Relaxed structures from a DFT study of these cases:
- Ga in place of one Si atom in the top plane of the Ru/Si-terminated CsCl-type RuSi(110) surface
- Ga in place of one Si atom 2.1 Å below the Ru/Si-terminated CsCl-type RuSi(110) surface
- Ga in place of one Si atom 4.2 Å below the Ru/Si-terminated CsCl-type RuSi(110) surface

They can include metastable forms, forms that only their symmetry keeps from distorting, and reference structures, such as a clean host or a free molecule. Many lattices were held, and may come from another functional. Learned potentials proposed many of the starting structures, and made any amorphous part.

A slab (1 Ga, 36 Ru and 35 Si atoms), relaxed in rev-vdW-DF2 with the first 24 atoms held:
72
Lattice="8.7915 0 0 -2.9305 8.2887 0 0 0 23.9" pbc="T T F"
Ru 4.396 0 5.5
Si 1.954 0.691 5.5
Ru -0.488 1.381 5.5
Si 5.861 2.072 5.5
Ru 3.419 2.763 5.5
Si 0.977 3.454 5.5
Ru -1.465 4.144 5.5
Si 4.884 4.835 5.5
Ru 2.442 5.526 5.5
Si 0 6.216 5.5
Ru -2.442 6.907 5.5
Si 3.907 7.598 5.5
Si 0 0 7.572
Ru 6.349 0.691 7.572
Si 3.907 1.381 7.572
Ru 1.465 2.072 7.572
Si -0.977 2.763 7.572
Ru 5.373 3.454 7.572
Si 2.93 4.144 7.572
Ru 0.488 4.835 7.572
Si -1.954 5.526 7.572
Ru 4.396 6.216 7.572
Si 1.954 6.907 7.572
Ru -0.489 7.598 7.572
Ru 4.396 0 9.623
Si 1.955 0.691 9.648
Ru -0.485 1.382 9.626
Si 5.864 2.072 9.649
Ru 3.421 2.763 9.624
Si 0.976 3.453 9.649
Ru -1.465 4.145 9.624
Si 4.885 4.836 9.649
Ru 2.441 5.525 9.624
Si -0.002 6.217 9.649
Ru 6.346 6.907 9.626
Si 3.907 7.597 9.647
Si 0 -0.001 11.723
Ru 6.351 0.688 11.686
Si 3.908 1.381 11.726
Ru 1.476 2.074 11.694
Si -0.973 2.755 11.738
Ru 5.377 3.456 11.689
Si 2.931 4.144 11.724
Ru 0.485 4.834 11.689
Si -1.956 5.533 11.738
Ru 4.386 6.215 11.694
Si 1.954 6.906 11.726
Ru -0.489 7.601 11.687
Ru -0.49 1.396 13.708
Ru 3.435 2.767 13.722
Ru -1.464 4.143 13.725
Ru 2.427 5.519 13.723
Ru 6.352 6.89 13.708
Ru 1.466 8.287 13.708
Si 5.865 2.071 13.832
Si 0.979 3.454 13.833
Si 4.884 4.832 13.833
Si -0.003 6.216 13.833
Si 1.937 0.682 13.864
Si 3.925 7.605 13.865
Ru 6.306 0.689 15.772
Ru 1.512 2.106 15.772
Ru 5.4 3.464 15.769
Ru 0.463 4.823 15.769
Ru 4.35 6.18 15.772
Ru -0.444 7.597 15.772
Si 3.926 1.392 15.922
Si -0.961 2.717 15.918
Si 2.931 4.143 15.939
Si -1.969 5.57 15.919
Si 1.936 6.895 15.922
Ga -2.93 8.287 16.315

A slab (1 Ga, 36 Ru and 35 Si atoms), relaxed in rev-vdW-DF2 with the first 24 atoms held:
72
Lattice="8.7915 0 0 -2.9305 8.2887 0 0 0 23.9" pbc="T T F"
Ru 4.396 0 5.5
Si 1.954 0.691 5.5
Ru -0.488 1.381 5.5
Si 5.861 2.072 5.5
Ru 3.419 2.763 5.5
Si 0.977 3.454 5.5
Ru -1.465 4.144 5.5
Si 4.884 4.835 5.5
Ru 2.442 5.526 5.5
Si 0 6.216 5.5
Ru -2.442 6.907 5.5
Si 3.907 7.598 5.5
Si 0 0 7.572
Ru 6.349 0.691 7.572
Si 3.907 1.381 7.572
Ru 1.465 2.072 7.572
Si -0.977 2.763 7.572
Ru 5.373 3.454 7.572
Si 2.93 4.144 7.572
Ru 0.488 4.835 7.572
Si -1.954 5.526 7.572
Ru 4.396 6.216 7.572
Si 1.954 6.907 7.572
Ru -0.489 7.598 7.572
Ru 4.394 0.001 9.622
Si 1.953 0.691 9.647
Ru -0.488 1.382 9.622
Si 5.86 2.071 9.649
Ru 3.422 2.764 9.626
Si 0.977 3.455 9.649
Ru -1.465 4.145 9.624
Si 4.884 4.835 9.648
Ru 2.441 5.527 9.624
Si 0 6.216 9.649
Ru 6.345 6.907 9.626
Si 3.908 7.6 9.649
Si 0.003 0.002 11.741
Ru 6.349 0.692 11.679
Si 3.904 1.379 11.742
Ru 1.46 2.092 11.676
Si 7.811 2.766 11.727
Ru 5.378 3.456 11.691
Si 2.93 4.15 11.728
Ru 0.488 4.836 11.696
Si 6.838 5.52 11.728
Ru 4.389 6.216 11.692
Si 1.957 6.904 11.727
Ru -0.483 7.58 11.676
Ru 8.256 1.388 13.737
Ru 3.449 2.797 13.736
Ru -1.457 4.147 13.735
Ru 2.434 5.521 13.736
Ru 6.321 6.871 13.736
Ru 1.512 8.279 13.736
Ga 1.954 0.691 13.816
Si 5.868 2.076 13.849
Si 4.884 4.835 13.843
Si 3.901 7.594 13.849
Si 0.981 3.441 13.851
Si -0.004 6.229 13.851
Ru 6.348 0.691 15.799
Ru 1.457 2.104 15.815
Ru 5.382 3.458 15.786
Ru 0.488 4.835 15.78
Ru 4.385 6.213 15.786
Ru -0.481 7.567 15.816
Si 0.01 0.004 15.926
Si 3.896 1.378 15.926
Si -0.979 2.767 15.957
Si 2.931 4.15 15.95
Si 6.836 5.522 15.95
Si 1.955 6.904 15.957

A slab (1 Ga, 36 Ru and 35 Si atoms), relaxed in rev-vdW-DF2 with the first 24 atoms held:
72
Lattice="8.7915 0 0 -2.9305 8.2887 0 0 0 23.9" pbc="T T F"
Ru 4.396 0 5.5
Si 1.954 0.691 5.5
Ru -0.488 1.381 5.5
Si 5.861 2.072 5.5
Ru 3.419 2.763 5.5
Si 0.977 3.454 5.5
Ru -1.465 4.144 5.5
Si 4.884 4.835 5.5
Ru 2.442 5.526 5.5
Si 0 6.216 5.5
Ru -2.442 6.907 5.5
Si 3.907 7.598 5.5
Si 0 0 7.572
Ru 6.349 0.691 7.572
Si 3.907 1.381 7.572
Ru 1.465 2.072 7.572
Si -0.977 2.763 7.572
Ru 5.373 3.454 7.572
Si 2.93 4.144 7.572
Ru 0.488 4.835 7.572
Si -1.954 5.526 7.572
Ru 4.396 6.216 7.572
Si 1.954 6.907 7.572
Ru -0.489 7.598 7.572
Ru 4.395 0.001 9.63
Si 1.953 0.688 9.65
Ru -0.49 1.383 9.624
Si 5.862 2.071 9.649
Ru 3.425 2.742 9.602
Ru -1.466 4.145 9.62
Ru 2.436 5.548 9.602
Si -0.001 6.218 9.649
Ru -2.442 6.907 9.624
Si 3.908 7.601 9.65
Si 0.982 3.456 9.66
Si 4.878 4.833 9.66
Si 0 0 11.732
Ru 6.349 0.69 11.697
Si 3.902 1.392 11.733
Ru 1.438 2.04 11.709
Si 7.809 2.761 11.734
Ru 5.409 3.444 11.706
Ga 2.93 4.144 11.721
Ru 0.452 4.845 11.706
Si -1.948 5.528 11.734
Ru 4.422 6.249 11.709
Si 1.958 6.896 11.733
Ru -0.488 7.599 11.697
Ru 4.396 -0.001 13.724
Ru 8.289 1.376 13.745
Ru -2.428 6.912 13.745
Si 1.951 0.687 13.843
Si 5.861 2.071 13.845
Ru 3.426 2.733 13.784
Si 0.983 3.456 13.839
Ru -1.465 4.144 13.751
Si 4.878 4.831 13.839
Ru 2.434 5.554 13.784
Si 0 6.215 13.846
Si 3.91 7.6 13.843
Ru 6.333 0.684 15.781
Ru 1.441 2.066 15.782
Ru 5.38 3.461 15.787
Ru 0.482 4.826 15.787
Ru 4.42 6.22 15.782
Ru -0.472 7.603 15.782
Si 3.899 1.399 15.929
Si 7.807 2.759 15.944
Si -1.945 5.529 15.944
Si 1.962 6.888 15.929
Si -2.93 8.287 15.945
Si 2.931 4.143 15.951
